Relaxed structures from a DFT study of these cases:
- tetrakis(dimethylamido)hafnium adsorbed on a full inhibitor layer of bis(dimethylamino)dimethylsilane (bound by SiMe2(NMe2)2 → SiC4H12N* + C2H6N*; 1.3 per nm²) on bare C54-TiSi2(001)
- the reaction Hf(NMe2)4 → C8H23HfN4* + H* (by C-H scission; Hf(NMe2)4 = tetrakis(dimethylamido)hafnium) at a full inhibitor layer of bis(dimethylamino)dimethylsilane (bound by SiMe2(NMe2)2 → SiC4H12N* + C2H6N*; 1.3 per nm²) on bare C54-TiSi2(001)
- the reaction Hf(NMe2)4 → Hf(NMe2)3* + NMe2* (Hf(NMe2)4 = tetrakis(dimethylamido)hafnium) at a full inhibitor layer of bis(dimethylamino)dimethylsilane (bound by SiMe2(NMe2)2 → SiC4H12N* + C2H6N*; 1.3 per nm²) on bare C54-TiSi2(001)
- the reaction [C4H12NSi]* + Hf(NMe2)4 → NMe2* + [C4H12NSi]Hf(NMe2)3* (Hf(NMe2)4 = tetrakis(dimethylamido)hafnium) at a full inhibitor layer of bis(dimethylamino)dimethylsilane (bound by SiMe2(NMe2)2 → SiC4H12N* + C2H6N*; 1.3 per nm²) on bare C54-TiSi2(001)
- tetrakis(dimethylamido)hafnium adsorbed on a full inhibitor layer of bis(dimethylamino)dimethylsilane (bound by SiMe2(NMe2)2 → SiC4H12N* + C2H6N*; 1.3 per nm²), less one molecule per cell, on bare C54-TiSi2(001)
- the reaction Hf(NMe2)4 → Hf(NMe2)3* + NMe2* (Hf(NMe2)4 = tetrakis(dimethylamido)hafnium) at a full inhibitor layer of bis(dimethylamino)dimethylsilane (bound by SiMe2(NMe2)2 → SiC4H12N* + C2H6N*; 1.3 per nm²), less one molecule per cell, on bare C54-TiSi2(001)

They can include metastable forms and reference structures, such as a clean host or a free molecule. Learned potentials proposed many of the starting structures, and made any amorphous part.

A slab (C12H36N4Si66Ti32), relaxed in r2SCAN+rVV10 with the first 48 atoms held:
150
Lattice="12.5473 0 0 -1.763 12.492 0 0 0 25" pbc="T T F"
Si 4.962 0.254 6
Ti 2.242 0.781 6
Si 12.07 1.307 6
Si 9.447 1.816 6
Ti 6.727 2.342 6
Si 4.008 2.869 6
Si 1.384 3.377 6
Ti 11.212 3.904 6
Si 8.493 4.43 6
Si 5.869 4.939 6
Ti 3.15 5.465 6
Si 0.43 5.992 6
Si 10.354 6.5 6
Ti 7.634 7.027 6
Si 4.915 7.553 6
Si 2.292 8.062 6
Ti -0.428 8.588 6
Si 9.4 9.115 6
Si 6.776 9.623 6
Ti 4.057 10.15 6
Si 1.338 10.676 6
Si -1.286 11.184 6
Ti 8.542 11.711 6
Si 5.822 12.238 6
Ti 0 0 8.127
Si 9.828 0.527 8.127
Si 7.204 1.035 8.127
Ti 4.485 1.562 8.127
Si 1.765 2.088 8.127
Si 11.689 2.596 8.127
Ti 8.97 3.123 8.127
Si 6.25 3.65 8.127
Si 3.627 4.158 8.127
Ti 0.907 4.684 8.127
Si 10.735 5.211 8.127
Si 8.112 5.719 8.127
Ti 5.392 6.246 8.127
Si 2.673 6.773 8.127
Si 0.049 7.281 8.127
Ti 9.877 7.808 8.127
Si 7.158 8.334 8.127
Si 4.534 8.842 8.127
Ti 1.815 9.369 8.127
Si -0.905 9.896 8.127
Si 9.019 10.404 8.127
Ti 6.299 10.931 8.127
Si 3.58 11.457 8.127
Si 0.956 11.965 8.127
Si 10.793 8.87 10.233
Ti 8.087 9.393 10.23
Ti 0.046 10.915 10.237
Ti 4.521 12.477 10.204
Si 3.536 0.552 10.265
Si 0.935 1.043 10.3
Si 8.047 2.086 10.259
Si 5.419 2.582 10.273
Ti 2.716 3.107 10.251
Si -0.006 3.582 10.296
Si 9.894 4.192 10.308
Si 4.501 5.199 10.275
Si 1.845 5.664 10.271
Ti -0.85 6.232 10.332
Si 8.962 6.79 10.332
Si 6.285 7.349 10.259
Ti 3.581 7.813 10.35
Si 0.874 8.36 10.283
Si 5.357 9.901 10.329
Si 2.763 10.416 10.271
Si 9.863 11.469 10.269
Si 7.239 11.938 10.273
Ti 10.733 1.566 10.363
Ti 7.186 4.658 10.406
Ti 8.473 0.75 12.344
Si 5.814 1.243 12.284
Si 6.738 6.229 12.307
Ti 1.326 6.973 12.328
Si 11.199 7.752 12.314
Si -0.443 12.195 12.314
Si 3.235 1.823 12.385
Si 10.061 3.018 12.401
Si 2.258 4.407 12.414
Si -0.312 4.73 12.384
Si 4.115 6.355 12.357
Si 8.558 8.198 12.377
Si 0.539 9.627 12.426
Ti 10.355 10.169 12.385
Si 7.644 10.68 12.414
Si 4.929 11.259 12.388
Ti 2.249 11.745 12.377
Si 11.147 0.179 12.498
Ti 4.968 3.887 12.492
Si 3.032 9.151 12.499
Ti 0.532 2.247 12.585
Ti 5.844 8.644 12.579
Si 7.481 3.133 12.67
Ti 9.504 5.626 12.661
N 6.456 3.508 14.239
H 5.95 1.465 14.624
H 7.135 5.488 14.582
N 9.666 6.048 14.597
Si 11.626 0.572 14.762
N 0.534 1.694 14.847
H 9.189 8.093 14.834
Si 3.576 8.964 14.753
N 5.405 8.89 14.867
H 1.96 0.126 14.996
H 10.141 4.04 14.971
H -1.407 10.882 14.973
H 12.006 3.485 15.111
C 6.779 4.622 15.134
H 5.389 6.806 15.139
H 5.721 10.979 15.068
C 6.175 2.389 15.157
H 3.336 11.437 15.167
H 2.582 1.744 15.34
H 3.094 6.546 15.316
C 9.627 7.26 15.385
H 6.952 7.575 15.431
C 1.725 1.078 15.469
H 1.177 3.596 15.48
C 10.143 5.003 15.477
C 6.03 10.047 15.54
H 7.117 9.966 15.454
H 9.439 10.759 15.475
C 10.33 11.394 15.507
H 9.823 2.147 15.587
C 0.291 2.96 15.562
H 1.731 7.625 15.629
C 5.874 7.679 15.561
H 1.874 10.517 15.579
C 2.967 10.516 15.632
H 5.892 4.896 15.716
C 2.82 7.526 15.712
H 10.641 7.564 15.698
H 7.035 2.206 15.815
H 5.31 2.639 15.782
H 7.565 4.331 15.841
H 11.165 5.219 15.828
H 9.479 0.45 15.905
C 10.271 1.208 15.908
H 9.043 7.109 16.308
H 9.514 4.916 16.378
H 1.557 0.917 16.543
H 0.076 2.791 16.625
H 5.655 7.726 16.637
H 5.76 10.068 16.604
H 10.636 11.475 16.555
H 3.25 10.537 16.688
H 3.064 7.55 16.78
H 10.615 1.318 16.942

A slab (C20H60HfN8Si66Ti32), relaxed in r2SCAN+rVV10 with the first 48 atoms held:
187
Lattice="12.5473 0 0 -1.763 12.492 0 0 0 30" pbc="T T F"
Si 4.962 0.254 6
Ti 2.242 0.781 6
Si 12.07 1.307 6
Si 9.447 1.816 6
Ti 6.727 2.342 6
Si 4.008 2.869 6
Si 1.384 3.377 6
Ti 11.212 3.904 6
Si 8.493 4.43 6
Si 5.869 4.939 6
Ti 3.15 5.465 6
Si 0.43 5.992 6
Si 10.354 6.5 6
Ti 7.634 7.027 6
Si 4.915 7.553 6
Si 2.292 8.062 6
Ti -0.428 8.588 6
Si 9.4 9.115 6
Si 6.776 9.623 6
Ti 4.057 10.15 6
Si 1.338 10.676 6
Si -1.286 11.184 6
Ti 8.542 11.711 6
Si 5.822 12.238 6
Ti 0 0 8.127
Si 9.828 0.527 8.127
Si 7.204 1.035 8.127
Ti 4.485 1.562 8.127
Si 1.765 2.088 8.127
Si 11.689 2.596 8.127
Ti 8.97 3.123 8.127
Si 6.25 3.65 8.127
Si 3.627 4.158 8.127
Ti 0.907 4.684 8.127
Si 10.735 5.211 8.127
Si 8.112 5.719 8.127
Ti 5.392 6.246 8.127
Si 2.673 6.773 8.127
Si 0.049 7.281 8.127
Ti 9.877 7.808 8.127
Si 7.158 8.334 8.127
Si 4.534 8.842 8.127
Ti 1.815 9.369 8.127
Si -0.905 9.896 8.127
Si 9.019 10.404 8.127
Ti 6.299 10.931 8.127
Si 3.58 11.457 8.127
Si 0.956 11.965 8.127
Si 3.553 0.528 10.24
Si 8.07 2.057 10.23
Si 1.833 5.722 10.249
Ti -0.877 6.242 10.221
Ti 8.114 9.354 10.246
Ti 4.514 12.485 10.226
Si 0.918 1.073 10.291
Ti 10.763 1.545 10.323
Si 5.405 2.604 10.306
Ti 2.696 3.13 10.301
Si -0.041 3.662 10.307
Si 9.864 4.194 10.292
Ti 7.174 4.688 10.324
Si 4.489 5.199 10.301
Si 8.94 6.785 10.344
Si 6.291 7.342 10.27
Si 0.869 8.338 10.251
Si 10.825 8.792 10.302
Si 5.371 9.889 10.312
Si 2.763 10.395 10.278
Ti 0.034 10.918 10.32
Si 9.885 11.439 10.273
Si 7.251 11.916 10.277
Ti 3.578 7.835 10.361
Si 3.247 1.682 12.325
Si 10.252 2.963 12.342
Si 7.643 3.153 12.303
Si 6.686 6.2 12.331
Ti 1.317 7.015 12.349
Si -0.522 12.343 12.338
Ti 8.489 0.732 12.358
Si 5.812 1.256 12.358
Si 2.063 4.526 12.362
Si -0.489 5.001 12.388
Si 4.082 6.387 12.369
Si 11.243 7.473 12.405
Ti 10.423 10.153 12.418
Si 7.721 10.648 12.402
Si 4.973 11.207 12.351
Ti 2.266 11.725 12.351
Si 11.154 0.183 12.519
Ti 0.402 2.381 12.543
Si 8.599 8.161 12.475
Si 0.474 9.526 12.462
Ti 4.93 3.869 12.63
Ti 9.353 5.437 12.65
Ti 5.89 8.661 12.581
Si 3.078 9.182 12.582
H -0.603 10.014 13.644
N 4.864 3.648 14.606
N 9.053 5.365 14.605
Si 11.455 0.914 14.738
H 7.565 3.882 14.742
N 0.255 2.163 14.806
N 5.633 8.933 14.849
Si 3.81 9.169 14.829
H 6.068 1.934 14.878
H 3.665 5.347 14.887
H 1.802 0.722 15.019
H 10.575 6.755 15.009
H 3.78 11.712 15.005
H 11.524 3.846 15.062
H 5.528 6.826 15.077
H 6.103 10.987 15.082
H 2.314 2.398 15.194
H 9.572 2.504 15.237
H 0.698 4.141 15.345
H 7.137 7.526 15.261
H -0.019 8.563 15.306
H -1.371 11.48 15.345
C 1.514 1.69 15.421
C 5.386 2.581 15.432
C 8.061 4.635 15.354
H 7.44 9.868 15.381
C -0.112 3.42 15.483
C 4.137 4.556 15.468
C 9.754 6.242 15.507
C 6.077 7.674 15.479
C 6.365 10.024 15.518
H 2.3 10.93 15.593
C 3.394 10.858 15.567
H 9.179 0.836 15.657
C 9.973 1.593 15.679
H 0.307 6.374 15.721
H 9.48 11.16 15.682
C 10.263 11.922 15.747
H 4.576 1.947 15.832
H 7.271 5.295 15.751
H 3.103 6.966 15.89
H 9.092 7.019 15.934
H 3.346 4.036 16.035
C 3.107 8.023 16.145
H 8.514 4.129 16.224
H 4.802 5.016 16.219
H 5.932 2.986 16.3
H 2.077 8.346 16.314
C -0.541 8.667 16.255
H 10.155 5.673 16.363
H 1.406 1.612 16.512
H -1.091 9.576 16.463
H -0.254 3.251 16.561
H 5.939 7.706 16.571
H 6.138 10.036 16.594
H 3.742 10.943 16.602
H 10.207 1.787 16.732
C 0.186 6.474 16.806
H 10.418 12.172 16.802
N -0.579 7.675 17.129
H 3.646 8.15 17.091
H -0.336 5.586 17.166
H 1.174 6.51 17.27
H 8.636 8.533 17.577
H 8.702 10.294 17.577
C 8.675 9.415 18.233
H 10.141 4.142 18.272
H 7.938 5.368 18.25
H 7.732 9.442 18.799
Hf 10.884 7.662 18.975
N 9.836 9.369 19.106
C 10.391 4.73 19.168
H 11.481 4.849 19.193
C 8.284 5.881 19.158
N 9.726 6.02 19.169
H 7.802 6.859 19.198
H 10.073 11.458 19.279
H 0.49 9.358 19.368
H 1.776 8.297 19.948
C 9.973 10.563 19.908
H 10.113 4.134 20.048
H 7.935 5.3 20.023
C 0.777 8.689 20.19
N -0.196 7.623 20.355
H 10.854 10.494 20.548
H 9.097 10.715 20.555
H 0.866 9.304 21.096
H 1.12 6.23 21.245
C 0.148 6.713 21.422
H -0.609 5.932 21.514
H 0.214 7.233 22.387

A slab (C20H60HfN8Si66Ti32), relaxed in r2SCAN+rVV10 with the first 48 atoms held:
187
Lattice="12.5473 0 0 -1.763 12.492 0 0 0 30" pbc="T T F"
Si 4.962 0.254 6
Ti 2.242 0.781 6
Si 12.07 1.307 6
Si 9.447 1.816 6
Ti 6.727 2.342 6
Si 4.008 2.869 6
Si 1.384 3.377 6
Ti 11.212 3.904 6
Si 8.493 4.43 6
Si 5.869 4.939 6
Ti 3.15 5.465 6
Si 0.43 5.992 6
Si 10.354 6.5 6
Ti 7.634 7.027 6
Si 4.915 7.553 6
Si 2.292 8.062 6
Ti -0.428 8.588 6
Si 9.4 9.115 6
Si 6.776 9.623 6
Ti 4.057 10.15 6
Si 1.338 10.676 6
Si -1.286 11.184 6
Ti 8.542 11.711 6
Si 5.822 12.238 6
Ti 0 0 8.127
Si 9.828 0.527 8.127
Si 7.204 1.035 8.127
Ti 4.485 1.562 8.127
Si 1.765 2.088 8.127
Si 11.689 2.596 8.127
Ti 8.97 3.123 8.127
Si 6.25 3.65 8.127
Si 3.627 4.158 8.127
Ti 0.907 4.684 8.127
Si 10.735 5.211 8.127
Si 8.112 5.719 8.127
Ti 5.392 6.246 8.127
Si 2.673 6.773 8.127
Si 0.049 7.281 8.127
Ti 9.877 7.808 8.127
Si 7.158 8.334 8.127
Si 4.534 8.842 8.127
Ti 1.815 9.369 8.127
Si -0.905 9.896 8.127
Si 9.019 10.404 8.127
Ti 6.299 10.931 8.127
Si 3.58 11.457 8.127
Si 0.956 11.965 8.127
Si 3.552 0.531 10.241
Si 8.068 2.056 10.229
Ti -0.876 6.241 10.218
Ti 8.111 9.357 10.249
Ti 4.51 12.485 10.223
Si 0.919 1.072 10.293
Ti 10.761 1.547 10.33
Si 5.405 2.599 10.313
Ti 2.697 3.13 10.297
Si -0.039 3.66 10.306
Si 9.863 4.198 10.288
Ti 7.173 4.69 10.322
Si 4.489 5.196 10.298
Si 1.834 5.719 10.252
Si 8.941 6.787 10.344
Si 6.289 7.345 10.27
Si 0.871 8.336 10.25
Si 10.826 8.79 10.302
Si 5.369 9.896 10.319
Si 2.764 10.398 10.276
Ti 0.034 10.918 10.325
Si 9.886 11.438 10.273
Si 7.249 11.919 10.277
Ti 3.578 7.834 10.363
Si 3.243 1.691 12.327
Si 10.236 2.975 12.338
Si 7.636 3.154 12.3
Si 6.694 6.207 12.331
Ti 1.323 7.014 12.347
Ti 2.258 11.727 12.347
Si -0.522 12.348 12.344
Ti 8.493 0.735 12.359
Si 5.818 1.231 12.368
Si 2.072 4.519 12.366
Si -0.486 4.999 12.384
Si 4.094 6.382 12.366
Si 11.246 7.469 12.402
Ti 10.422 10.146 12.417
Si 7.715 10.656 12.399
Si 4.958 11.227 12.364
Si 11.166 0.167 12.521
Ti 0.395 2.386 12.547
Si 8.597 8.163 12.472
Si 0.463 9.509 12.462
Ti 4.938 3.864 12.632
Ti 9.358 5.447 12.647
Ti 5.88 8.663 12.579
Si 3.072 9.19 12.575
H -0.608 10.001 13.65
N 4.9 3.635 14.606
N 9.083 5.382 14.608
Si 11.451 0.88 14.744
H 7.605 3.886 14.736
N 0.2 2.182 14.81
N 5.63 8.925 14.846
Si 3.805 9.154 14.819
H 6.083 1.906 14.877
H 3.741 5.358 14.887
H 1.808 0.811 15.034
H 10.59 6.787 15.015
H 11.39 3.805 15.053
H 5.541 6.819 15.082
H 6.084 10.983 15.069
H 3.797 11.69 15.052
H 9.455 2.343 15.227
H 2.242 2.508 15.219
H 0.548 4.185 15.333
H 7.146 7.53 15.261
C 1.472 1.764 15.437
C 5.411 2.563 15.432
C 8.104 4.631 15.355
H -0.008 8.57 15.413
H 7.43 9.876 15.372
H -1.29 11.513 15.355
C -0.227 3.427 15.477
C 4.192 4.556 15.468
C 9.781 6.256 15.514
C 6.084 7.672 15.48
C 6.354 10.024 15.509
C 3.38 10.829 15.581
H 2.286 10.913 15.566
H 9.209 0.661 15.703
C 9.937 1.482 15.69
H 9.574 11.108 15.659
C 10.318 11.908 15.744
H 4.594 1.94 15.836
H 7.315 5.28 15.771
H 3 6.937 15.776
H 0.29 6.364 15.861
H 3.386 4.055 16.031
H 9.11 7.019 15.956
C 3.083 7.974 16.095
H 8.571 4.115 16.212
H 4.865 5 16.222
H 5.966 2.964 16.297
H 2.08 8.347 16.317
C -0.56 8.677 16.344
H 10.196 5.683 16.36
H 1.359 1.677 16.527
H -1.127 9.582 16.525
H -0.36 3.26 16.556
H 5.948 7.706 16.571
H 6.128 10.04 16.585
H 3.691 10.884 16.63
H 10.165 1.729 16.733
H 10.442 12.153 16.805
C 0.169 6.497 16.941
H 3.655 8.003 17.03
N -0.626 7.689 17.223
H -0.325 5.607 17.335
H 1.159 6.576 17.398
H 8.533 8.607 17.524
H 8.627 10.366 17.562
H 7.777 5.39 18.229
C 8.568 9.475 18.198
H 9.971 4.157 18.299
H 7.61 9.508 18.738
Hf 10.738 7.675 19.007
C 8.109 5.93 19.126
H 7.641 6.917 19.119
N 9.702 9.393 19.103
C 10.198 4.75 19.198
N 9.552 6.049 19.168
H 11.288 4.852 19.262
H 9.966 11.475 19.32
H 0.389 9.32 19.529
C 9.831 10.571 19.931
H 7.728 5.386 20.002
H 9.88 4.164 20.073
H 1.587 8.233 20.235
C 0.584 8.656 20.382
N -0.43 7.62 20.475
H 10.69 10.478 20.598
H 8.937 10.727 20.551
H 0.612 9.282 21.285
H 0.764 6.195 21.482
H 11.557 5.96 21.619
C -0.201 6.713 21.576
H -0.192 7.245 22.538

A slab (C20H60HfN8Si66Ti32, net moment 0.8 μB), relaxed in r2SCAN+rVV10 with the first 48 atoms held:
187
Lattice="12.5473 0 0 -1.763 12.492 0 0 0 30" pbc="T T F"
Si 4.962 0.254 6
Ti 2.242 0.781 6
Si 12.07 1.307 6
Si 9.447 1.816 6
Ti 6.727 2.342 6
Si 4.008 2.869 6
Si 1.384 3.377 6
Ti 11.212 3.904 6
Si 8.493 4.43 6
Si 5.869 4.939 6
Ti 3.15 5.465 6
Si 0.43 5.992 6
Si 10.354 6.5 6
Ti 7.634 7.027 6
Si 4.915 7.553 6
Si 2.292 8.062 6
Ti -0.428 8.588 6
Si 9.4 9.115 6
Si 6.776 9.623 6
Ti 4.057 10.15 6
Si 1.338 10.676 6
Si -1.286 11.184 6
Ti 8.542 11.711 6
Si 5.822 12.238 6
Ti 0 0 8.127
Si 9.828 0.527 8.127
Si 7.204 1.035 8.127
Ti 4.485 1.562 8.127
Si 1.765 2.088 8.127
Si 11.689 2.596 8.127
Ti 8.97 3.123 8.127
Si 6.25 3.65 8.127
Si 3.627 4.158 8.127
Ti 0.907 4.684 8.127
Si 10.735 5.211 8.127
Si 8.112 5.719 8.127
Ti 5.392 6.246 8.127
Si 2.673 6.773 8.127
Si 0.049 7.281 8.127
Ti 9.877 7.808 8.127
Si 7.158 8.334 8.127
Si 4.534 8.842 8.127
Ti 1.815 9.369 8.127
Si -0.905 9.896 8.127
Si 9.019 10.404 8.127
Ti 6.299 10.931 8.127
Si 3.58 11.457 8.127
Si 0.956 11.965 8.127
Si 3.552 0.53 10.244
Si 8.069 2.056 10.229
Ti -0.877 6.24 10.215
Si 0.872 8.335 10.25
Ti 8.109 9.359 10.247
Ti 4.511 12.485 10.222
Si 0.921 1.07 10.297
Ti 10.762 1.546 10.331
Si 5.407 2.599 10.313
Ti 2.699 3.128 10.298
Si -0.036 3.656 10.306
Si 9.861 4.2 10.284
Ti 7.173 4.692 10.324
Si 4.49 5.194 10.296
Si 1.834 5.718 10.252
Si 8.94 6.791 10.345
Si 6.286 7.347 10.27
Si 10.823 8.794 10.297
Si 5.368 9.896 10.32
Si 2.764 10.399 10.278
Ti 0.034 10.918 10.326
Si 9.885 11.438 10.274
Si 7.25 11.919 10.278
Ti 3.577 7.832 10.358
Si 3.247 1.692 12.331
Si 10.245 2.987 12.333
Si 7.645 3.157 12.301
Si 6.7 6.213 12.333
Ti 1.319 7.011 12.347
Ti 8.5 0.738 12.36
Si 5.825 1.231 12.368
Si 2.077 4.518 12.365
Si -0.481 4.995 12.377
Si 4.097 6.382 12.359
Si 11.243 7.478 12.384
Ti 10.424 10.145 12.419
Si 7.717 10.654 12.401
Si 4.961 11.231 12.362
Ti 2.263 11.727 12.353
Si -0.517 12.345 12.351
Si 11.177 0.166 12.523
Si 8.591 8.174 12.476
Si 0.458 9.505 12.466
Ti 0.394 2.386 12.554
Ti 4.944 3.866 12.633
Ti 9.366 5.454 12.646
Ti 5.871 8.662 12.586
Si 3.059 9.183 12.559
H -0.598 9.999 13.657
N 4.92 3.635 14.603
N 9.111 5.406 14.601
Si 11.426 0.89 14.749
H 7.602 3.939 14.725
N 0.175 2.194 14.814
N 5.596 8.928 14.849
Si 3.771 9.15 14.804
H 6.129 1.926 14.881
H 3.738 5.346 14.883
H 10.637 6.795 15.026
H 3.758 11.683 15.042
H 1.772 0.811 15.053
H 11.362 3.817 15.051
H 5.511 6.823 15.091
H 6.047 10.988 15.067
H 9.415 2.358 15.166
H 2.217 2.507 15.237
H 0.517 4.201 15.345
C 8.121 4.668 15.347
H 7.113 7.541 15.288
C 5.445 2.572 15.433
H 7.39 9.883 15.391
H -1.357 11.489 15.406
C 1.441 1.769 15.451
C -0.256 3.44 15.48
C 4.197 4.548 15.464
C 9.816 6.272 15.514
C 6.048 7.678 15.492
C 6.313 10.032 15.515
H 2.231 10.907 15.514
H 9.161 0.677 15.649
C 9.887 1.501 15.646
C 3.325 10.823 15.557
H 2.886 6.927 15.651
H -0.14 8.651 15.737
H 9.496 11.148 15.727
H 4.635 1.938 15.832
H 7.348 5.33 15.772
C 10.263 11.928 15.779
H 9.149 7.04 15.948
H 3.396 4.037 16.023
C 3.002 7.944 16.02
H 0.177 6.378 16.117
H 8.581 4.136 16.197
H 4.862 4.998 16.219
H 2.007 8.337 16.244
H 5.988 2.985 16.299
H 10.219 5.694 16.362
H 1.32 1.685 16.539
H -0.398 3.272 16.558
H 5.897 7.716 16.581
H 6.075 10.053 16.588
H 3.605 10.879 16.614
H 10.086 1.757 16.693
C -0.675 8.719 16.68
H 10.398 12.201 16.831
H -1.283 9.589 16.885
H 3.555 7.907 16.965
C 0.117 6.529 17.201
N -0.742 7.662 17.519
H -0.283 5.609 17.636
H 1.131 6.675 17.583
H 8.506 8.478 17.603
H 8.627 10.236 17.678
H 7.648 5.268 18.196
H 9.858 4.022 18.284
C 8.477 9.336 18.291
H 7.461 9.38 18.712
C 7.953 5.752 19.134
C 10.037 4.567 19.224
N 9.393 5.865 19.236
H 7.487 6.739 19.171
Hf 10.566 7.518 19.217
H 11.123 4.666 19.348
N 9.49 9.215 19.322
H 9.745 11.287 19.632
H 9.679 3.933 20.049
H 7.54 5.157 19.962
H 0.276 9.08 19.952
C 9.537 10.365 20.194
H 1.353 7.924 20.744
H 8.584 10.512 20.721
N -0.704 7.409 20.781
C 0.361 8.394 20.804
H 10.319 10.24 20.945
H 0.336 9 21.721
H 11.126 5.743 21.825
H 0.343 5.934 21.875
C -0.615 6.476 21.88
H -0.692 6.988 22.851

A slab (C14H42HfN6Si65Ti32), relaxed in r2SCAN+rVV10 with the first 48 atoms held:
160
Lattice="12.5473 0 0 -1.763 12.492 0 0 0 25" pbc="T T F"
Si 4.962 0.254 6
Ti 2.242 0.781 6
Si 12.07 1.307 6
Si 9.447 1.816 6
Ti 6.727 2.342 6
Si 4.008 2.869 6
Si 1.384 3.377 6
Ti 11.212 3.904 6
Si 8.493 4.43 6
Si 5.869 4.939 6
Ti 3.15 5.465 6
Si 0.43 5.992 6
Si 10.354 6.5 6
Ti 7.634 7.027 6
Si 4.915 7.553 6
Si 2.292 8.062 6
Ti -0.428 8.588 6
Si 9.4 9.115 6
Si 6.776 9.623 6
Ti 4.057 10.15 6
Si 1.338 10.676 6
Si -1.286 11.184 6
Ti 8.542 11.711 6
Si 5.822 12.238 6
Ti 0 0 8.127
Si 9.828 0.527 8.127
Si 7.204 1.035 8.127
Ti 4.485 1.562 8.127
Si 1.765 2.088 8.127
Si 11.689 2.596 8.127
Ti 8.97 3.123 8.127
Si 6.25 3.65 8.127
Si 3.627 4.158 8.127
Ti 0.907 4.684 8.127
Si 10.735 5.211 8.127
Si 8.112 5.719 8.127
Ti 5.392 6.246 8.127
Si 2.673 6.773 8.127
Si 0.049 7.281 8.127
Ti 9.877 7.808 8.127
Si 7.158 8.334 8.127
Si 4.534 8.842 8.127
Ti 1.815 9.369 8.127
Si -0.905 9.896 8.127
Si 9.019 10.404 8.127
Ti 6.299 10.931 8.127
Si 3.58 11.457 8.127
Si 0.956 11.965 8.127
Si 8.032 2.097 10.226
Si 9.889 4.168 10.225
Ti 11.653 6.254 10.235
Si 8.93 6.774 10.237
Si 7.219 11.988 10.234
Si 3.572 0.492 10.306
Si 0.947 1.061 10.314
Ti 10.762 1.559 10.333
Si 5.385 2.601 10.319
Ti 2.697 3.124 10.295
Si -0.014 3.662 10.315
Ti 7.174 4.692 10.285
Si 4.459 5.202 10.314
Si 1.846 5.727 10.279
Si 6.292 7.321 10.286
Ti 3.606 7.796 10.253
Si 0.892 8.314 10.266
Si 10.822 8.804 10.26
Ti 8.109 9.372 10.325
Si 2.741 10.391 10.347
Ti -0.005 10.942 10.282
Si 9.869 11.466 10.253
Ti 4.525 12.47 10.295
Si 5.344 9.908 10.359
Ti 8.498 0.822 12.333
Si 10.28 3.032 12.296
Si 7.71 3.278 12.304
Si 6.695 6.11 12.349
Si 8.71 7.921 12.342
Si 0.506 9.546 12.313
Ti 10.342 10.139 12.314
Si 7.599 10.89 12.329
Si 5.812 1.331 12.384
Si 3.209 1.691 12.384
Si 2.15 4.515 12.366
Si -0.448 5.028 12.384
Ti 9.41 5.457 12.358
Si 4.08 6.48 12.381
Si 11.222 7.539 12.423
Si 3.161 9.021 12.406
Si -0.551 12.305 12.396
Ti 1.338 7.03 12.472
Si 11.192 0.191 12.554
Ti 0.425 2.419 12.573
Ti 5.845 8.574 12.592
Si 5.015 11.242 12.559
Ti 2.278 11.655 12.646
Ti 4.956 3.901 12.657
H 1.181 8.147 14.4
N 5.112 3.906 14.622
Si 11.23 1.068 14.747
N 5.973 8.693 14.714
N 0.015 2.337 14.833
H 7.135 3.346 14.806
H 2.031 6.588 14.813
H 7.325 10.326 14.843
N 2.344 11.487 14.767
H 1.537 0.896 15.046
H 11.335 4.06 15.029
H 3.113 4.474 14.976
Hf 4.002 9.882 14.962
H 0.785 10.068 15.046
H 5.481 0.586 15.061
H 8.775 1.292 15.139
H 5 6.84 15.084
H 8.066 8.738 15.076
H 3.797 1.061 15.208
H 9.511 2.879 15.202
H 6.764 6.782 15.188
C 1.715 7.586 15.189
C 7.166 9.338 15.278
C 4.507 0.255 15.423
H 2.041 2.552 15.359
C 6.276 3.605 15.424
H 0.483 4.296 15.444
C 5.878 7.394 15.408
C 1.233 1.835 15.497
C 9.665 1.837 15.477
C -0.354 3.596 15.509
C 4.027 4.227 15.52
C 1.165 10.984 15.494
H 10.72 11.529 15.543
H 0.351 11.713 15.476
H 6.065 11.901 15.517
N 2.824 8.356 15.699
C 9.898 12.146 15.913
H 0.957 7.396 15.963
H 9.013 11.508 15.992
H 6.083 2.759 16.105
H 6.559 4.465 16.054
H 3.812 3.386 16.201
H 4.286 5.084 16.162
H 7.065 9.447 16.367
H 4.567 0.121 16.509
H 5.839 7.537 16.497
H 1.407 10.786 16.548
C 5.701 11.844 16.548
H 1.073 1.686 16.573
H 9.678 1.758 16.57
H 11.966 3.417 16.568
N 4.676 10.831 16.679
H 7.079 0.351 16.81
H 10.147 12.488 16.922
H 3.365 6.781 17.011
C 3.159 7.859 17.029
H 6.57 11.65 17.198
H 4.047 8.349 17.427
H 2.333 8.024 17.737
C 4.153 10.843 18.028
H 3.256 10.231 18.119
H 3.884 11.865 18.338
H 4.891 10.476 18.759
